Relaxed structures: R-3m PdCoO2(01-12) on P63/mmc Ti2InN(10-10)

5 cells of PdCoO2(01-12) on 2 of Ti2InN(10-10), with [01-1-1] along [1-210]; the film is strained by −0.1% and −0.6% in the plane and +0.4% along its normal. The learned potential PET-MAD placed the film on the substrate, for up to three pairs of terminations. DFT then relaxed up to 6 Å on each side of the interface, with the rest of the substrate held and the rest of the film rigid, and the same atoms of each slab alone.

The interface (25 Co, 20 In, 20 N, 50 O, 25 Pd and 40 Ti atoms), relaxed in r2SCAN+rVV10:
180
Lattice="6.1299 0 0 0 13.9992 0 0 0 40.32" pbc="T T F"
In 0.005 10.498 7.306
In 3.07 10.498 7.306
Ti 1.532 8.127 8.527
Ti 4.596 8.127 8.527
Ti 1.539 12.865 8.528
Ti 4.604 12.865 8.528
N 0 7.001 9.204
N 3.065 7.001 9.204
N 0.001 13.995 9.197
N 3.066 13.995 9.197
Ti 1.534 1.032 10.141
Ti 4.599 1.032 10.141
Ti 1.534 5.963 10.143
Ti 4.599 5.963 10.143
In 1.533 10.5 10.077
In 4.598 10.5 10.077
In 0.002 3.498 10.678
In 3.067 3.498 10.678
Ti 3.063 8.125 11.053
Ti 6.128 8.125 11.053
Ti 0.001 12.874 11.052
Ti 3.066 12.874 11.052
N 1.533 0.017 11.919
N 4.598 0.017 11.919
N 1.532 6.985 11.919
N 4.597 6.985 11.919
In 0 10.5 12.738
In 3.065 10.5 12.738
Ti 0 1.128 12.781
Ti 3.065 1.128 12.781
Ti 0.001 5.867 12.781
Ti 3.066 5.867 12.781
In 1.532 3.5 13.639
In 4.597 3.5 13.639
Ti 1.532 8.122 13.639
Ti 4.597 8.122 13.639
Ti 1.532 12.877 13.639
Ti 4.597 12.877 13.639
N 0 0 14.524
N 3.065 0 14.524
N 0 7 14.524
N 3.065 7 14.524
Ti 1.532 1.123 15.409
Ti 4.597 1.123 15.409
Ti 1.532 5.877 15.409
Ti 4.597 5.877 15.409
In 1.532 10.499 15.409
In 4.597 10.499 15.409
In 6.106 3.487 16.141
In 3.095 3.485 16.191
Ti 0 8.13 16.272
Ti 3.073 8.13 16.275
Ti 0 12.87 16.273
Ti 3.074 12.874 16.277
N 4.596 7.017 17.148
N 1.542 0.011 17.168
N 4.598 0.017 17.164
N 1.544 7.02 17.159
Ti 3.085 5.898 18.024
Ti 6.125 5.935 18.008
Ti 0.011 1.075 18.09
Ti 3.071 1.105 18.127
In 0.008 10.444 18.261
In 3.075 10.443 18.251
In 1.485 3.591 18.55
In 4.668 3.561 18.731
Ti 1.54 8.042 18.94
Ti 1.538 12.841 18.852
Ti 4.611 12.868 18.864
Ti 4.608 8.012 18.951
N 0.02 6.999 19.836
N 3.069 6.995 19.827
N 3.073 13.743 19.838
N 0.018 13.775 19.828
In 2.937 3.112 20.797
Ti 1.581 5.959 20.773
Ti 4.594 6.04 20.947
Ti 1.592 0.553 20.973
Ti 4.601 0.607 21.015
In 0.136 3.259 21.067
O 4.496 7.475 22.306
O 4.504 13.146 22.329
O 4.494 4.785 22.527
O 4.519 10.308 22.456
O 4.51 1.85 22.599
Co 3.325 0.488 23.041
Co 3.307 6.136 23
Pd 0.318 7.526 22.968
Co 3.443 8.933 23.032
Pd 0.303 10.307 23.034
Co 3.448 11.682 23.038
Pd 0.322 13.095 22.986
Co 3.393 3.325 23.146
Pd 0.301 1.823 23.242
Pd 0.289 4.814 23.179
O 2.233 7.551 23.56
O 2.282 10.309 23.559
O 2.243 13.07 23.57
O 2.261 1.903 23.677
O 2.245 4.73 23.651
O 3.894 6.135 24.945
O 3.892 8.906 24.858
O 3.894 11.712 24.864
O 3.901 0.49 24.98
O 3.911 3.321 25.013
Co 2.742 7.521 25.421
Pd 5.812 8.915 25.406
Co 2.751 10.309 25.414
Pd 5.814 11.701 25.413
Co 2.747 13.1 25.432
Pd 5.804 0.478 25.517
Co 2.768 1.902 25.483
Pd 5.819 3.322 25.511
Co 2.76 4.731 25.47
Pd 5.798 6.143 25.495
O 1.612 0.496 25.99
O 1.619 3.316 25.992
O 1.604 6.131 25.985
O 1.601 8.923 25.967
O 1.603 11.697 25.968
O 3.244 1.911 27.296
O 3.244 4.716 27.287
O 3.243 7.517 27.259
O 3.243 10.311 27.255
O 3.243 13.105 27.265
Co 2.099 0.513 27.805
Pd 5.163 1.911 27.804
Co 2.099 3.313 27.805
Pd 5.163 4.71 27.804
Co 2.099 6.113 27.805
Pd 5.163 7.51 27.804
Co 2.099 8.912 27.805
Pd 5.163 10.31 27.804
Co 2.099 11.712 27.805
Pd 5.163 13.11 27.804
O 0.957 1.912 28.34
O 0.957 4.712 28.34
O 0.957 7.512 28.34
O 0.957 10.312 28.34
O 0.957 13.112 28.34
O 2.587 0.512 29.629
O 2.587 3.312 29.629
O 2.587 6.112 29.629
O 2.587 8.912 29.629
O 2.587 11.712 29.629
Pd 4.507 0.512 30.143
Pd 4.507 3.312 30.143
Pd 4.507 6.112 30.143
Pd 4.507 8.912 30.143
Pd 4.507 11.712 30.143
Co 1.447 1.911 30.174
Co 1.447 4.711 30.174
Co 1.447 7.511 30.174
Co 1.447 10.311 30.174
Co 1.447 13.111 30.174
O 0.304 0.512 30.683
O 0.304 3.312 30.683
O 0.304 6.112 30.683
O 0.304 8.911 30.683
O 0.304 11.711 30.683
O 1.901 1.911 32.033
O 1.901 4.71 32.033
O 1.901 7.51 32.033
O 1.901 10.31 32.033
O 1.901 13.11 32.033
Co 0.675 0.51 32.486
Pd 3.881 1.911 32.459
Co 0.675 3.31 32.486
Pd 3.881 4.711 32.459
Co 0.675 6.11 32.486
Pd 3.881 7.511 32.459
Co 0.675 8.91 32.486
Pd 3.881 10.311 32.459
Co 0.675 11.71 32.486
Pd 3.881 13.111 32.459
O 5.763 1.91 33.036
O 5.763 4.71 33.036
O 5.763 7.51 33.036
O 5.763 10.309 33.036
O 5.763 13.109 33.036

The strained slab of R-3m PdCoO2(01-12) alone (25 Co, 50 O and 25 Pd atoms), relaxed in r2SCAN+rVV10:
100
Lattice="6.1299 0 0 0 13.9992 0 0 0 24" pbc="T T F"
O 4.581 1.912 6.79
O 4.581 4.712 6.79
O 4.581 7.512 6.79
O 4.581 10.312 6.79
O 4.581 13.111 6.79
Co 3.527 0.512 7.327
Co 3.527 3.312 7.327
Co 3.527 6.112 7.327
Co 3.527 8.912 7.327
Co 3.527 11.711 7.327
Pd 0.334 1.912 7.352
Pd 0.334 4.712 7.352
Pd 0.334 7.511 7.352
Pd 0.334 10.311 7.352
Pd 0.334 13.111 7.352
O 2.306 1.912 7.796
O 2.306 4.712 7.796
O 2.306 7.512 7.796
O 2.306 10.312 7.796
O 2.306 13.111 7.796
O 3.911 0.512 9.13
O 3.911 3.312 9.13
O 3.911 6.111 9.13
O 3.911 8.911 9.13
O 3.911 11.711 9.13
Co 2.764 1.912 9.635
Co 2.764 4.712 9.635
Co 2.764 7.511 9.635
Co 2.764 10.311 9.635
Co 2.764 13.111 9.635
Pd 5.832 0.511 9.658
Pd 5.832 3.311 9.658
Pd 5.832 6.111 9.658
Pd 5.832 8.911 9.658
Pd 5.832 11.711 9.658
O 1.621 0.512 10.176
O 1.621 3.312 10.176
O 1.621 6.111 10.176
O 1.621 8.911 10.176
O 1.621 11.711 10.176
O 3.254 1.911 11.471
O 3.254 4.711 11.471
O 3.254 7.511 11.471
O 3.254 10.31 11.471
O 3.254 13.11 11.471
Co 2.11 0.511 12.002
Pd 5.174 1.909 12.001
Co 2.11 3.311 12.002
Pd 5.174 4.709 12.001
Co 2.11 6.111 12.002
Pd 5.174 7.509 12.001
Co 2.11 8.911 12.002
Pd 5.174 10.309 12.001
Co 2.11 11.711 12.002
Pd 5.174 13.108 12.001
O 0.968 1.911 12.537
O 0.968 4.711 12.537
O 0.968 7.51 12.537
O 0.968 10.31 12.537
O 0.968 13.11 12.537
O 2.598 0.511 13.826
O 2.598 3.311 13.826
O 2.598 6.11 13.826
O 2.598 8.91 13.826
O 2.598 11.71 13.826
Pd 4.518 0.511 14.34
Pd 4.518 3.311 14.34
Pd 4.518 6.111 14.34
Pd 4.518 8.91 14.34
Pd 4.518 11.71 14.34
Co 1.458 1.91 14.37
Co 1.458 4.71 14.37
Co 1.458 7.51 14.37
Co 1.458 10.309 14.37
Co 1.458 13.109 14.37
O 0.315 0.51 14.88
O 0.315 3.31 14.88
O 0.315 6.11 14.88
O 0.315 8.91 14.88
O 0.315 11.71 14.88
O 1.912 1.909 16.23
O 1.912 4.709 16.23
O 1.912 7.508 16.23
O 1.912 10.308 16.23
O 1.912 13.108 16.23
Co 0.686 0.508 16.682
Pd 3.892 1.91 16.656
Co 0.686 3.308 16.682
Pd 3.892 4.71 16.656
Co 0.686 6.108 16.682
Pd 3.892 7.51 16.656
Co 0.686 8.908 16.682
Pd 3.892 10.309 16.656
Co 0.686 11.708 16.682
Pd 3.892 13.109 16.656
O 5.774 1.908 17.232
O 5.774 4.708 17.232
O 5.774 7.508 17.232
O 5.774 10.308 17.232
O 5.774 13.107 17.232
